Relaxed structures: K3MgCoBiO6

In K3MgCoBiO6, every Co atom was replaced by Cu, Zn or Cd. Each began in the structure of K3MgCoBiO6, and the atoms and the lattice relaxed within its symmetry.

K3MgCoBiO6 (C2), spin-polarized, relaxed in HSEsol:
{"group": "C2", "cell": {"a": 5.514, "b": 9.563, "c": 6.269, "beta": 106.93}, "sites": [["Bi", "2b", 0, 0.4999, 0.5], ["Co", "2b", 0, 0.1665, 0.5], ["K", "2a", 0, 0.0008, 0], ["K", "2a", 0, 0.3262, 0], ["K", "2a", 0, 0.6728, 0], ["Mg", "2b", 0, 0.8337, 0.5], ["O", "4c", 0.2233, 0.6637, 0.6802], ["O", "4c", 0.2248, 0.337, 0.6807], ["O", "4c", 0.2344, 0.9994, 0.6831]]}

K3MgCuBiO6 (C2), spin-polarized, unstable to distortion according to a learned potential, relaxed in PBEsol:
{"group": "C2", "cell": {"a": 5.477, "b": 9.892, "c": 6.247, "beta": 105.9}, "sites": [["Bi", "2b", 0, 0.4963, 0.5], ["Cu", "2b", 0, 0.1642, 0.5], ["K", "2a", 0, 0.006, 0], ["K", "2a", 0, 0.3221, 0], ["K", "2a", 0, 0.6738, 0], ["Mg", "2b", 0, 0.8336, 0.5], ["O", "4c", 0.2373, 0.343, 0.6899], ["O", "4c", 0.2391, 0.6647, 0.6661], ["O", "4c", 0.2418, 0.9942, 0.6967]]}

K3MgCuBiO6 (C2), spin-polarized, unstable to distortion according to a learned potential, relaxed in r2SCAN:
{"group": "C2", "cell": {"a": 5.469, "b": 9.877, "c": 6.292, "beta": 105.8}, "sites": [["Bi", "2b", 0, 0.4967, 0.5], ["Cu", "2b", 0, 0.1649, 0.5], ["K", "2a", 0, 0.0056, 0], ["K", "2a", 0, 0.3221, 0], ["K", "2a", 0, 0.6741, 0], ["Mg", "2b", 0, 0.8333, 0.5], ["O", "4c", 0.2361, 0.3433, 0.6874], ["O", "4c", 0.237, 0.6643, 0.6658], ["O", "4c", 0.2423, 0.9942, 0.6946]]}

K3MgZnBiO6 (C2), relaxed in PBEsol:
{"group": "C2", "cell": {"a": 5.576, "b": 9.683, "c": 6.312, "beta": 106.96}, "sites": [["Bi", "2b", 0, 0.4998, 0.5], ["K", "2a", 0, 0.0017, 0], ["K", "2a", 0, 0.3255, 0], ["K", "2a", 0, 0.6727, 0], ["Mg", "2b", 0, 0.8337, 0.5], ["O", "4c", 0.2238, 0.6645, 0.6826], ["O", "4c", 0.2279, 0.3372, 0.684], ["O", "4c", 0.2349, 0.9984, 0.6866], ["Zn", "2b", 0, 0.1664, 0.5]]}

K3MgZnBiO6 (C2), relaxed in r2SCAN:
{"group": "C2", "cell": {"a": 5.57, "b": 9.674, "c": 6.351, "beta": 106.83}, "sites": [["Bi", "2b", 0, 0.4998, 0.5], ["K", "2a", 0, 0.0017, 0], ["K", "2a", 0, 0.3254, 0], ["K", "2a", 0, 0.6729, 0], ["Mg", "2b", 0, 0.8336, 0.5], ["O", "4c", 0.2225, 0.6642, 0.6808], ["O", "4c", 0.2273, 0.3377, 0.6822], ["O", "4c", 0.2351, 0.9982, 0.6849], ["Zn", "2b", 0, 0.1665, 0.5]]}

K3MgCdBiO6 (C2), relaxed in PBEsol:
{"group": "C2", "cell": {"a": 5.727, "b": 9.925, "c": 6.355, "beta": 107.41}, "sites": [["Bi", "2b", 0, 0.4996, 0.5], ["Cd", "2b", 0, 0.1661, 0.5], ["K", "2a", 0, 0.0036, 0], ["K", "2a", 0, 0.3246, 0], ["K", "2a", 0, 0.673, 0], ["Mg", "2b", 0, 0.8335, 0.5], ["O", "4c", 0.2071, 0.6635, 0.6873], ["O", "4c", 0.2369, 0.3464, 0.6886], ["O", "4c", 0.2472, 0.9899, 0.6909]]}

K3MgCdBiO6 (C2), relaxed in r2SCAN:
{"group": "C2", "cell": {"a": 5.726, "b": 9.925, "c": 6.392, "beta": 107.29}, "sites": [["Bi", "2b", 0, 0.4996, 0.5], ["Cd", "2b", 0, 0.1661, 0.5], ["K", "2a", 0, 0.0036, 0], ["K", "2a", 0, 0.3243, 0], ["K", "2a", 0, 0.6734, 0], ["Mg", "2b", 0, 0.8335, 0.5], ["O", "4c", 0.2056, 0.6632, 0.6855], ["O", "4c", 0.2363, 0.347, 0.6867], ["O", "4c", 0.2475, 0.9896, 0.6892]]}

K3MgCdBiO6 (C2), relaxed in HSEsol:
{"group": "C2", "cell": {"a": 5.668, "b": 9.823, "c": 6.323, "beta": 107.32}, "sites": [["Bi", "2b", 0, 0.4997, 0.5], ["Cd", "2b", 0, 0.1661, 0.5], ["K", "2a", 0, 0.0032, 0], ["K", "2a", 0, 0.3247, 0], ["K", "2a", 0, 0.6734, 0], ["Mg", "2b", 0, 0.8335, 0.5], ["O", "4c", 0.2054, 0.6619, 0.6851], ["O", "4c", 0.2342, 0.3476, 0.6862], ["O", "4c", 0.2492, 0.9902, 0.6884]]}

K3MgCdBiO6 (C2), held on the lattice of K3MgCoBiO6, relaxed in HSE06:
{"group": "C2", "cell": {"a": 5.572, "b": 9.666, "c": 6.343, "beta": 106.92}, "sites": [["Bi", "2b", 0, 0.4996, 0.5], ["Cd", "2b", 0, 0.1661, 0.5], ["K", "2a", 0, 0.0038, 0], ["K", "2a", 0, 0.3243, 0], ["K", "2a", 0, 0.6732, 0], ["Mg", "2b", 0, 0.8335, 0.5], ["O", "4c", 0.205, 0.6635, 0.6867], ["O", "4c", 0.2376, 0.3473, 0.6881], ["O", "4c", 0.2479, 0.989, 0.6907]]}

K3MgCdBiO6 (C2), held on the lattice of K3MgCoBiO6, relaxed in PBEsol:
{"group": "C2", "cell": {"a": 5.574, "b": 9.671, "c": 6.281, "beta": 107.12}, "sites": [["Bi", "2b", 0, 0.4995, 0.5], ["Cd", "2b", 0, 0.166, 0.5], ["K", "2a", 0, 0.0046, 0], ["K", "2a", 0, 0.3234, 0], ["K", "2a", 0, 0.6733, 0], ["Mg", "2b", 0, 0.8336, 0.5], ["O", "4c", 0.2078, 0.6653, 0.6899], ["O", "4c", 0.2409, 0.3457, 0.692], ["O", "4c", 0.246, 0.9888, 0.6949]]}

K3MgCdBiO6 (C2), held on the lattice of K3MgCoBiO6, relaxed in r2SCAN:
{"group": "C2", "cell": {"a": 5.572, "b": 9.667, "c": 6.33, "beta": 106.95}, "sites": [["Bi", "2b", 0, 0.4995, 0.5], ["Cd", "2b", 0, 0.166, 0.5], ["K", "2a", 0, 0.0045, 0], ["K", "2a", 0, 0.3233, 0], ["K", "2a", 0, 0.6735, 0], ["Mg", "2b", 0, 0.8335, 0.5], ["O", "4c", 0.2061, 0.665, 0.6879], ["O", "4c", 0.2401, 0.3463, 0.6898], ["O", "4c", 0.2461, 0.9885, 0.6928]]}
